Relaxed structures from a DFT study of Ag on Zn's site at the intrinsic stacking fault on (111) in ZnSe (F-43m)

They can include metastable forms and reference structures, such as a clean host or a free molecule. Learned potentials proposed many of the starting structures, and made any amorphous part.

A guest at one site (AgSe96Zn95, charge -1), relaxed in r2SCAN:
192
Lattice="12.0207 -6.9402 0 0 13.8803 0 0 0 26.1967" pbc="T T T"
Se 6.009 -3.47 2.436
Se 10.02 -3.471 2.442
Se 0 0 2.44
Se 4.007 0 2.44
Se 8.013 0.001 2.436
Se 2.004 3.47 2.44
Se 6.008 3.469 2.442
Se 10.019 3.47 2.436
Se 0 6.939 2.436
Se 4.007 6.939 2.436
Se 8.015 6.941 2.436
Se 2.004 10.413 2.442
Zn 8.012 -4.625 3.258
Zn 2.004 -1.154 3.268
Zn 6.011 -1.157 3.262
Zn 10.015 -1.156 3.258
Zn 0.003 2.312 3.268
Zn 4.004 2.312 3.268
Zn 8.016 2.315 3.258
Zn 2.004 5.784 3.262
Zn 6.013 5.784 3.258
Zn 10.017 5.783 3.262
Zn 0.001 9.251 3.258
Zn 4.007 9.251 3.258
Se 8.01 -4.623 5.704
Se 2.004 -1.152 5.713
Se 6.008 -1.156 5.708
Se 10.012 -1.155 5.704
Se 0.004 2.311 5.713
Se 4.003 2.311 5.713
Se 8.018 2.317 5.704
Se 2.004 5.781 5.708
Se 6.016 5.785 5.704
Se 10.019 5.784 5.708
Se 0.002 9.248 5.704
Se 4.006 9.248 5.704
Zn 10.013 -5.778 6.528
Zn 8.011 -2.312 6.538
Zn 12.014 -2.313 6.528
Zn 6.015 1.163 6.529
Zn 10.017 1.157 6.533
Zn 4.014 4.627 6.528
Zn 8.017 4.629 6.538
Zn 2.004 8.093 6.538
Zn 6.011 8.097 6.533
Zn 0.003 11.56 6.528
Zn 4.004 11.56 6.529
Zn 2.004 1.157 6.574
Se 10.006 -5.776 8.966
Se 8.012 -2.312 8.983
Se 12.009 -2.307 8.966
Se 2.003 1.157 9.007
Se 6.021 1.164 8.966
Se 10.017 1.157 8.976
Se 4.019 4.633 8.966
Se 8.016 4.628 8.983
Se 2.003 8.095 8.983
Se 6.01 8.097 8.976
Se 0.001 11.554 8.966
Se 4.006 11.554 8.966
Zn 10.018 -3.47 9.818
Zn 4.029 -0.013 9.814
Zn 8.013 0.003 9.811
Zn 12.018 -0.002 9.811
Zn 2.003 3.496 9.814
Zn 6.01 3.47 9.818
Zn 10.02 3.469 9.811
Zn 4.009 6.938 9.811
Zn 8.014 6.943 9.811
Zn 11.998 6.927 9.814
Zn 2.004 10.411 9.817
Zn 6.008 10.409 9.811
Se 4.114 -0.062 12.217
Se 2.003 3.594 12.217
Se 11.914 6.878 12.217
Se 10.031 -3.478 12.27
Se 8.044 -0.01 12.263
Se 12.015 0.031 12.263
Se 9.993 3.449 12.263
Se 5.996 3.462 12.27
Se 7.984 6.93 12.263
Se 4.013 6.972 12.263
Se 2.003 10.426 12.27
Se 6.034 10.389 12.263
Zn 4.036 -2.306 13.07
Zn 8.029 -2.322 13.078
Zn 6.018 1.127 13.07
Ag 2.004 1.157 13.126
Zn 10.017 1.156 13.093
Zn 0.021 4.648 13.07
Zn 3.986 4.648 13.07
Zn 7.999 4.618 13.078
Zn 11.991 4.634 13.07
Zn 2.003 8.114 13.078
Zn 6.01 8.097 13.093
Zn 10.009 8.067 13.07
Se 4.011 -2.306 15.545
Se 8.017 -2.315 15.546
Se 6.006 1.15 15.545
Se 0.008 4.626 15.545
Se 3.999 4.626 15.545
Se 8.011 4.625 15.546
Se 12.017 4.634 15.545
Se 2.003 8.1 15.546
Se 10.022 8.09 15.545
Se 10.017 1.157 15.556
Se 6.01 8.097 15.556
Se 2.004 1.157 15.711
Zn 10.027 -3.476 16.348
Zn 6.001 3.465 16.348
Zn 2.003 10.421 16.348
Zn 6.005 -3.464 16.357
Zn 0.009 0.005 16.397
Zn 3.998 0.005 16.397
Zn 8.006 0.001 16.357
Zn 2.004 3.46 16.397
Zn 10.023 3.476 16.357
Zn 0.003 6.932 16.357
Zn 4.004 6.932 16.357
Zn 8.022 6.942 16.357
Se 6.016 -3.471 18.822
Se 10.022 -3.473 18.816
Se 8.017 -0.005 18.822
Se 6.006 3.467 18.816
Se 10.011 3.469 18.822
Se 0.003 6.945 18.822
Se 4.004 6.945 18.822
Se 8.01 6.935 18.822
Se 2.004 10.416 18.816
Se 4.026 -0.011 18.863
Se 2.003 3.492 18.863
Se 12.002 6.929 18.863
Zn 8.02 -4.63 19.628
Zn 2.004 -1.153 19.64
Zn 10.023 -1.16 19.628
Zn 0.004 2.311 19.64
Zn 4.004 2.311 19.64
Zn 8.008 2.31 19.628
Zn 6.005 5.78 19.628
Zn 0 9.26 19.628
Zn 4.007 9.26 19.628
Zn 6.024 -1.165 19.655
Zn 2.004 5.799 19.655
Zn 10.004 5.776 19.655
Se 8.016 -4.629 22.091
Se 12.019 -4.626 22.103
Se 6.019 -1.162 22.111
Se 10.02 -1.158 22.091
Se 4.008 2.314 22.103
Se 8.012 2.311 22.091
Se 2.004 5.793 22.111
Se 6.008 5.782 22.091
Se 10.009 5.778 22.111
Se -0.001 9.256 22.091
Se 4.007 9.256 22.091
Se 2.004 12.722 22.103
Zn 10.017 -5.785 22.912
Zn 4.008 -2.313 22.913
Zn 8.023 -2.319 22.914
Zn 2.004 1.157 22.912
Zn 6.011 1.156 22.912
Zn 10.017 1.157 22.904
Zn 0.001 4.628 22.913
Zn 4.006 4.628 22.913
Zn 8.005 4.622 22.914
Zn 2.004 8.107 22.914
Zn 6.01 8.097 22.904
Zn -0.001 11.567 22.912
Se 10.017 -5.784 25.368
Se 4.007 -2.313 25.368
Se 8.018 -2.316 25.369
Se 2.004 1.157 25.369
Se 6.011 1.156 25.368
Se 10.017 1.157 25.361
Se 0 4.627 25.368
Se 4.007 4.627 25.368
Se 8.01 4.624 25.369
Se 2.003 8.102 25.369
Se 6.01 8.097 25.361
Se 0 11.567 25.368
Zn 6.011 -3.471 26.182
Zn 10.02 -3.472 26.189
Zn 0 0 26.186
Zn 4.007 0 26.186
Zn 8.015 -0.001 26.182
Zn 2.004 3.47 26.186
Zn 6.007 3.468 26.189
Zn 10.016 3.469 26.182
Zn 0 6.941 26.182
Zn 4.007 6.941 26.182
Zn 8.013 6.94 26.182
Zn 2.004 10.414 26.189

A guest at one site (AgSe96Zn95, charge -1), relaxed in r2SCAN:
192
Lattice="12.0207 -6.9402 0 0 13.8803 0 0 0 26.1967" pbc="T T T"
Se 5.998 -3.463 2.43
Se 10.018 -3.473 2.435
Se 0 0 2.439
Se 4.005 0.001 2.435
Se 8.014 0 2.444
Se 2.004 3.467 2.435
Se 6.023 3.477 2.43
Se 10.02 3.471 2.435
Se 0 6.925 2.43
Se 4.007 6.94 2.444
Se 8.017 6.941 2.435
Se 2.001 10.412 2.435
Zn 8.001 -4.62 3.246
Zn 4.02 2.321 3.246
Zn 0 9.238 3.245
Zn 2.003 -1.156 3.275
Zn 6.005 -1.153 3.268
Zn 10.017 -1.164 3.268
Zn 0 2.312 3.275
Zn 8.021 2.316 3.268
Zn 2.005 5.777 3.268
Zn 6.016 5.788 3.268
Zn 10.019 5.784 3.275
Zn 4.001 9.256 3.268
Se 7.99 -4.613 5.68
Se 1.996 -1.152 5.713
Se 10.017 -1.169 5.713
Se 6.001 -1.15 5.713
Se 0 2.304 5.713
Se 4.031 2.327 5.68
Se 8.025 2.318 5.713
Se 2.005 5.771 5.713
Se 6.021 5.79 5.713
Se 10.026 5.788 5.713
Se 0 9.226 5.68
Se 3.996 9.259 5.713
Zn 9.989 -5.767 6.537
Zn 3.992 -2.305 6.545
Zn 8.002 -2.314 6.533
Zn 10.024 1.146 6.533
Zn 2.032 1.173 6.537
Zn 6.017 1.167 6.533
Zn 0 4.609 6.545
Zn 4.019 4.626 6.533
Zn 8.03 4.635 6.545
Zn 1.998 8.086 6.533
Zn 6.005 8.107 6.533
Zn 0 11.534 6.536
Se 9.91 -5.722 8.935
Se 2.111 1.218 8.936
Se 0 11.442 8.935
Se 3.993 -2.305 8.993
Se 7.988 -2.295 8.981
Se 10.014 1.124 8.98
Se 6.04 1.17 8.981
Se 0 4.61 8.993
Se 4.034 4.645 8.981
Se 8.029 4.635 8.993
Se 2.007 8.064 8.981
Se 5.981 8.11 8.981
Zn 5.994 -3.461 9.799
Zn 9.987 -3.477 9.787
Zn 4.016 0.03 9.787
Zn 8.014 0 9.804
Zn 10.039 3.447 9.787
Zn 2.034 3.463 9.787
Zn 6.028 3.48 9.798
Zn 0 6.921 9.798
Zn 4.007 6.94 9.804
Zn 8.005 6.97 9.787
Zn 1.983 10.387 9.787
Ag -0.001 13.879 9.819
Se 6.008 -3.469 12.267
Se 10.015 -3.477 12.262
Se 4.002 0.006 12.262
Se 8.014 0 12.269
Se 2.006 3.463 12.262
Se 6.013 3.471 12.267
Se 10.025 3.471 12.262
Se 0 6.938 12.267
Se 4.007 6.94 12.269
Se 8.019 6.946 12.262
Se 1.996 10.411 12.262
Se 0 0 12.412
Zn 10.029 -5.79 13.116
Zn 3.998 -2.308 13.073
Zn 8.021 -2.318 13.078
Zn 1.992 1.15 13.117
Zn 6.003 1.153 13.078
Zn 10.018 1.166 13.078
Zn 0 4.616 13.073
Zn 4 4.622 13.078
Zn 8.023 4.632 13.073
Zn 2.003 8.106 13.078
Zn 6.018 8.093 13.078
Zn 0 11.58 13.116
Se 4.005 -2.312 15.548
Se 8.013 -2.312 15.549
Se 6.013 1.157 15.549
Se 10.017 1.155 15.549
Se 0 4.624 15.548
Se 4.009 4.628 15.549
Se 8.017 4.628 15.548
Se 2.004 8.095 15.549
Se 6.009 8.097 15.549
Se 10.002 -5.775 15.588
Se 2.019 1.165 15.588
Se 0 11.549 15.588
Zn 6.008 -3.469 16.359
Zn 10.015 -3.463 16.375
Zn 0 0 16.353
Zn 4.015 -0.002 16.375
Zn 8.014 0 16.36
Zn 2.006 3.478 16.375
Zn 6.014 3.472 16.359
Zn 10.013 3.464 16.375
Zn 0 6.937 16.359
Zn 4.007 6.94 16.36
Zn 8.007 6.938 16.375
Zn 2.009 10.405 16.375
Se 6.012 -3.471 18.821
Se 10.018 -3.465 18.834
Se 0 0 18.824
Se 4.012 -0.003 18.834
Se 8.014 0 18.822
Se 2.004 3.476 18.834
Se 6.009 3.469 18.821
Se 10.013 3.468 18.833
Se 0 6.942 18.821
Se 4.007 6.94 18.822
Se 8.01 6.937 18.834
Se 2.009 10.408 18.833
Zn 8.015 -4.627 19.639
Zn 2.002 -1.155 19.638
Zn 6.015 -1.16 19.641
Zn 10.018 -1.152 19.641
Zn 0 2.311 19.638
Zn 4.007 2.313 19.639
Zn 8.01 2.311 19.641
Zn 2.003 5.789 19.641
Zn 6.007 5.78 19.641
Zn 10.02 5.785 19.638
Zn 0 9.254 19.639
Zn 4.012 9.251 19.641
Se 8.014 -4.627 22.096
Se 2.003 -1.156 22.094
Se 6.013 -1.158 22.096
Se 10.018 -1.154 22.096
Se 0 2.313 22.094
Se 4.007 2.313 22.096
Se 8.012 2.312 22.096
Se 2.004 5.786 22.096
Se 6.009 5.782 22.096
Se 10.018 5.784 22.094
Se 0 9.253 22.096
Se 4.009 9.252 22.096
Zn 10.018 -5.784 22.914
Zn 4.007 -2.313 22.909
Zn 8.016 -2.314 22.916
Zn 2.004 1.156 22.914
Zn 6.01 1.155 22.916
Zn 10.017 1.158 22.916
Zn 0 4.626 22.909
Zn 4.006 4.626 22.916
Zn 8.015 4.627 22.909
Zn 2.004 8.098 22.916
Zn 6.012 8.096 22.916
Zn 0 11.567 22.914
Se 10.018 -5.784 25.364
Se 4.004 -2.312 25.359
Se 8.014 -2.313 25.367
Se 2.003 1.156 25.364
Se 6.011 1.156 25.367
Se 10.017 1.156 25.367
Se 0 4.623 25.359
Se 4.007 4.627 25.367
Se 8.017 4.628 25.359
Se 2.004 8.096 25.367
Se 6.01 8.097 25.367
Se 0 11.567 25.364
Zn 6.006 -3.467 26.182
Zn 10.019 -3.471 26.187
Zn 0 0 26.191
Zn 4.006 -0.001 26.187
Zn 8.014 0 26.193
Zn 2.003 3.469 26.187
Zn 6.016 3.473 26.182
Zn 10.018 3.471 26.187
Zn 0 6.934 26.182
Zn 4.007 6.94 26.193
Zn 8.015 6.94 26.187
Zn 2.004 10.411 26.187

A guest at one site (AgSe96Zn95, charge -1), relaxed in r2SCAN:
192
Lattice="12.0207 -6.9402 0 0 13.8803 0 0 0 26.1967" pbc="T T T"
Se 6.015 -3.473 2.444
Se 10.018 -3.47 2.444
Se 0.001 0 2.444
Se 4.008 -0.001 2.444
Se 8.014 0 2.435
Se 2.004 3.47 2.444
Se 6.006 3.467 2.444
Se 10.017 3.47 2.444
Se 0.001 6.945 2.444
Se 4.007 6.94 2.435
Se 8.014 6.939 2.444
Se 2.004 10.41 2.444
Zn 8.018 -4.629 3.265
Zn 2.004 -1.157 3.262
Zn 6.013 -1.157 3.257
Zn 10.017 -1.155 3.257
Zn 0.001 2.313 3.262
Zn 4.004 2.311 3.265
Zn 8.013 2.312 3.257
Zn 2.005 5.785 3.257
Zn 6.009 5.783 3.257
Zn 10.018 5.784 3.262
Zn 0.001 9.257 3.265
Zn 4.009 9.252 3.257
Se 8.017 -4.629 5.715
Se 2.003 -1.157 5.713
Se 6.012 -1.156 5.707
Se 10.016 -1.157 5.707
Se 0 2.312 5.713
Se 4.005 2.312 5.715
Se 8.015 2.312 5.707
Se 2.005 5.783 5.707
Se 6.01 5.784 5.707
Se 10.018 5.784 5.713
Se 0 9.256 5.715
Se 4.007 9.252 5.707
Zn 10.02 -5.785 6.543
Zn 4.009 -2.314 6.528
Zn 8.013 -2.313 6.531
Zn 2.001 1.155 6.543
Zn 6.012 1.157 6.531
Zn 10.018 1.155 6.531
Zn 0 4.628 6.528
Zn 4.009 4.627 6.531
Zn 8.013 4.626 6.528
Zn 2.004 8.095 6.531
Zn 6.01 8.098 6.531
Zn 0 11.57 6.543
Se 10.021 -5.785 8.987
Se 4.01 -2.315 8.972
Se 8.011 -2.312 8.976
Se 2.001 1.155 8.987
Se 6.013 1.159 8.977
Se 10.018 1.153 8.977
Se 0 4.63 8.972
Se 4.01 4.628 8.977
Se 8.011 4.625 8.972
Se 2.003 8.093 8.977
Se 6.008 8.099 8.976
Se 0 11.57 8.987
Zn 6.01 -3.47 9.814
Zn 10.017 -3.465 9.805
Zn 4.011 -0.002 9.805
Zn 8.014 0 9.81
Zn 2.004 3.475 9.805
Zn 6.011 3.47 9.814
Zn 10.014 3.467 9.805
Zn 0 6.939 9.814
Zn 4.007 6.94 9.81
Zn 8.01 6.938 9.804
Zn 2.008 10.408 9.805
Zn 0 0 9.851
Se 10.018 -3.457 12.247
Se 4.018 -0.007 12.248
Se 2.003 3.483 12.248
Se 10.005 3.464 12.247
Se 8.002 6.933 12.247
Se 2.016 10.404 12.247
Se 6.013 -3.472 12.264
Se 0 -0.001 12.29
Se 8.014 0 12.259
Se 6.008 3.468 12.264
Se 0 6.943 12.264
Se 4.007 6.94 12.259
Zn 9.995 -5.771 13.097
Zn 4.007 -2.314 13.1
Zn 8.017 -2.312 13.096
Zn 2.026 1.169 13.099
Zn 6.009 1.153 13.096
Zn 10.015 1.159 13.096
Zn 0 4.627 13.1
Zn 4.003 4.627 13.096
Zn 8.013 4.627 13.1
Zn 2.006 8.099 13.096
Zn 6.011 8.093 13.096
Zn 0 11.54 13.098
Se 9.908 -5.721 15.501
Se 7.991 -2.293 15.547
Se 10.011 1.127 15.547
Se 2.109 1.218 15.503
Se 6.039 1.166 15.548
Se 4.03 4.647 15.548
Se 2.01 8.067 15.547
Se 5.981 8.106 15.547
Se 0 11.442 15.501
Se 3.995 -2.307 15.551
Se 0 4.613 15.551
Se 8.026 4.633 15.551
Zn 9.992 -3.475 16.349
Zn 4.014 0.025 16.349
Zn 2.029 3.463 16.348
Zn 10.036 3.451 16.348
Zn 8.006 6.965 16.348
Zn 1.986 10.391 16.349
Zn 5.997 -3.462 16.356
Zn 8.014 0 16.371
Zn 6.025 3.478 16.356
Zn 0.001 6.924 16.356
Zn 4.007 6.94 16.371
Ag 12.017 6.94 16.403
Se 6.013 -3.472 18.819
Se 10.025 -3.471 18.818
Se 4.003 -0.006 18.818
Se 8.014 0 18.829
Se 1.997 3.469 18.818
Se 6.009 3.469 18.819
Se 10.015 3.477 18.818
Se 0.001 6.942 18.819
Se 4.008 6.94 18.829
Se 8.019 6.934 18.818
Se 2.007 10.417 18.818
Se 0.001 0 18.985
Zn 8.024 -4.632 19.62
Zn 6.003 -1.155 19.628
Zn 10.02 -1.165 19.628
Zn 3.998 2.308 19.62
Zn 8.02 2.319 19.628
Zn 2.002 5.776 19.628
Zn 6.019 5.785 19.628
Zn 0.001 9.264 19.62
Zn 4.002 9.259 19.628
Zn 1.996 -1.152 19.667
Zn 0.001 2.303 19.667
Zn 10.027 5.788 19.667
Se 8.019 -4.63 22.089
Se 2.023 -1.168 22.135
Se 6.015 -1.162 22.094
Se 10.021 -1.152 22.094
Se 0.001 2.335 22.135
Se 4.003 2.311 22.089
Se 8.009 2.313 22.094
Se 2.002 5.789 22.094
Se 6.008 5.779 22.094
Se 9.999 5.772 22.135
Se 0.001 9.258 22.089
Se 4.013 9.253 22.094
Zn 10.022 -5.786 22.912
Zn 4.021 -2.321 22.927
Zn 8.02 -2.317 22.901
Zn 2.001 1.154 22.912
Zn 6.006 1.153 22.9
Zn 10.018 1.163 22.901
Zn 0.001 4.642 22.927
Zn 4.002 4.624 22.9
Zn 8.001 4.619 22.927
Zn 2.004 8.103 22.9
Zn 6.017 8.093 22.901
Zn 0.001 11.571 22.912
Se 10.016 -5.783 25.375
Se 4.016 -2.319 25.383
Se 8.017 -2.315 25.363
Se 2.006 1.157 25.375
Se 6.009 1.155 25.363
Se 10.018 1.16 25.363
Se 0.001 4.636 25.383
Se 4.005 4.625 25.363
Se 8.006 4.622 25.383
Se 2.005 8.1 25.363
Se 6.014 8.095 25.363
Se 0.001 11.565 25.375
Zn 6.02 -3.475 26.186
Zn 10.019 -3.47 26.185
Zn 0.001 0 26.184
Zn 4.008 -0.001 26.185
Zn 8.015 0 26.175
Zn 2.003 3.471 26.185
Zn 6.002 3.465 26.186
Zn 10.017 3.47 26.185
Zn 4.008 6.94 26.175
Zn 8.014 6.939 26.185
Zn 0.001 6.95 26.186
Zn 2.005 10.41 26.185

A guest at one site (AgSe96Zn95, charge -1), relaxed in r2SCAN:
192
Lattice="12.0207 -6.9402 0 0 13.8803 0 0 0 26.1967" pbc="T T T"
Zn 0.012 0.006 0.012
Zn 3.997 0.007 0.012
Zn 2.004 3.458 0.012
Se 6.016 -3.471 2.441
Se 10.022 -3.473 2.436
Se 8.018 -0.004 2.441
Se 6.007 3.468 2.436
Se 10.013 3.469 2.441
Se 0.002 6.945 2.441
Se 4.006 6.945 2.441
Se 8.011 6.936 2.441
Se 2.004 10.415 2.436
Se 4.026 -0.011 2.48
Se 2.004 3.491 2.48
Se 12.003 6.929 2.48
Zn 8.019 -4.63 3.248
Zn 10.023 -1.16 3.248
Zn 8.009 2.31 3.248
Zn 6.006 5.781 3.247
Zn 0.001 9.259 3.247
Zn 4.008 9.259 3.248
Zn 2.004 -1.152 3.258
Zn 6.024 -1.164 3.272
Zn 0.004 2.311 3.258
Zn 4.004 2.311 3.258
Zn 2.004 5.798 3.272
Zn 10.005 5.776 3.272
Se 8.016 -4.629 5.71
Se 6.019 -1.161 5.729
Se 10.02 -1.158 5.71
Se -0.001 2.314 5.721
Se 4.009 2.314 5.721
Se 8.012 2.312 5.71
Se 2.004 5.793 5.729
Se 6.008 5.782 5.71
Se 10.01 5.779 5.729
Se 0 9.256 5.71
Se 4.008 9.256 5.71
Se 2.004 12.722 5.721
Zn 10.017 -5.784 6.531
Zn 4.008 -2.313 6.531
Zn 8.023 -2.318 6.533
Zn 2.004 1.157 6.53
Zn 6.011 1.156 6.531
Zn 10.018 1.157 6.522
Zn 0.001 4.627 6.531
Zn 4.007 4.627 6.531
Zn 8.006 4.622 6.533
Zn 2.004 8.106 6.533
Zn 6.011 8.097 6.522
Zn 0 11.567 6.531
Se 10.017 -5.784 8.986
Se 4.008 -2.314 8.987
Se 8.017 -2.315 8.987
Se 2.004 1.157 8.986
Se 6.011 1.157 8.986
Se 10.018 1.157 8.978
Se 0 4.627 8.986
Se 4.008 4.627 8.986
Se 8.011 4.625 8.987
Se 2.004 8.1 8.987
Se 6.011 8.097 8.978
Se 0 11.566 8.986
Zn 6.011 -3.472 9.806
Zn 10.02 -3.471 9.812
Zn 0 0 9.809
Zn 4.007 0 9.809
Zn 8.016 0 9.806
Zn 2.004 3.47 9.809
Zn 6.009 3.469 9.812
Zn 10.017 3.468 9.806
Zn -0.001 6.941 9.806
Zn 4.009 6.941 9.806
Zn 8.013 6.94 9.806
Zn 2.004 10.412 9.812
Se 10.017 -3.47 12.267
Se 0.001 0 12.264
Se 4.007 0 12.264
Se 8.015 0.002 12.262
Se 12.018 -0.001 12.262
Se 2.004 3.469 12.264
Se 6.012 3.47 12.267
Se 10.019 3.468 12.262
Se 4.01 6.94 12.262
Se 8.013 6.942 12.262
Se 2.004 10.409 12.267
Se 6.009 10.408 12.262
Zn 10.018 -5.785 13.095
Zn 4.008 -2.313 13.095
Zn 8.01 -2.311 13.089
Zn 2.004 1.157 13.099
Zn 6.011 1.155 13.095
Zn 10.018 1.157 13.099
Zn 0.001 4.627 13.095
Zn 4.006 4.627 13.095
Zn 8.019 4.629 13.089
Zn 2.004 8.091 13.089
Zn 6.011 8.097 13.099
Zn -0.001 11.567 13.095
Se 10.02 -5.782 15.544
Se 4.005 -2.312 15.544
Se 8.001 -2.306 15.538
Se 2.004 1.157 15.548
Se 6.008 1.158 15.544
Se 0 4.624 15.544
Se 4.007 4.624 15.544
Se 8.027 4.634 15.538
Se 2.004 8.082 15.538
Se 0.003 11.568 15.544
Se 10.018 1.157 15.551
Se 6.011 8.097 15.551
Zn 6.005 -3.468 16.378
Zn 10.005 -3.463 16.356
Zn 0.001 0.001 16.385
Zn 4.006 0.001 16.385
Zn 8.009 0.004 16.378
Zn 2.004 3.469 16.385
Zn 6.024 3.478 16.357
Zn 10.024 3.472 16.378
Zn -0.001 6.934 16.378
Zn 4.008 6.934 16.378
Zn 8.019 6.944 16.378
Zn 2.004 10.395 16.357
Se 6 -3.465 18.822
Se 9.993 -3.456 18.79
Se 0.009 0.005 18.822
Se 3.999 0.005 18.822
Se 8.005 0.007 18.822
Se 2.004 3.46 18.822
Se 6.034 3.484 18.79
Se 10.028 3.475 18.822
Se -0.001 6.929 18.822
Se 4.009 6.929 18.822
Se 8.023 6.947 18.822
Se 2.004 10.383 18.79
Zn 8.008 -4.617 19.643
Zn 11.992 -4.61 19.647
Zn 10.006 -1.156 19.644
Zn 4.035 2.33 19.647
Zn 8.02 2.324 19.644
Zn 6.022 5.783 19.644
Zn 0.006 9.244 19.644
Zn 4.001 9.244 19.643
Zn 2.004 12.691 19.647
Zn 5.996 -1.148 19.653
Zn 2.004 5.766 19.652
Zn 10.032 5.792 19.652
Se 11.914 -4.565 22.046
Se 4.114 2.375 22.046
Se 2.004 12.601 22.046
Se 5.998 -1.149 22.099
Se 9.993 -1.137 22.091
Se 8.043 2.326 22.091
Se 12.018 2.283 22.091
Se 2.004 5.769 22.099
Se 6.036 5.802 22.091
Se 10.031 5.791 22.099
Se 4.011 9.223 22.091
Se 7.985 9.266 22.091
Zn 10.008 -5.756 22.891
Zn 7.999 -2.304 22.902
Zn 11.994 -2.319 22.89
Ag 2.004 1.157 22.928
Zn 6.02 1.183 22.891
Zn 10.018 1.157 22.91
Zn 4.035 4.621 22.891
Zn 8.03 4.636 22.902
Zn 2.004 8.079 22.902
Zn 6.011 8.097 22.911
Zn 0.019 11.546 22.891
Zn 3.989 11.546 22.891
Se 4.01 -2.307 25.361
Se 8.016 -2.314 25.365
Se 6.007 1.152 25.361
Se 10.018 1.157 25.371
Se 0.007 4.625 25.361
Se 4.001 4.626 25.361
Se 8.013 4.626 25.365
Se 12.019 4.633 25.361
Se 2.004 8.099 25.365
Se 6.011 8.097 25.371
Se 10.022 8.092 25.361
Se 2.004 1.157 25.518
Zn 6.005 -3.464 26.171
Zn 10.027 -3.476 26.165
Zn 8.006 0.003 26.171
Zn 6.002 3.465 26.165
Zn 10.024 3.476 26.171
Zn 0.002 6.931 26.171
Zn 4.006 6.932 26.171
Zn 8.023 6.943 26.171
Zn 2.004 10.421 26.165
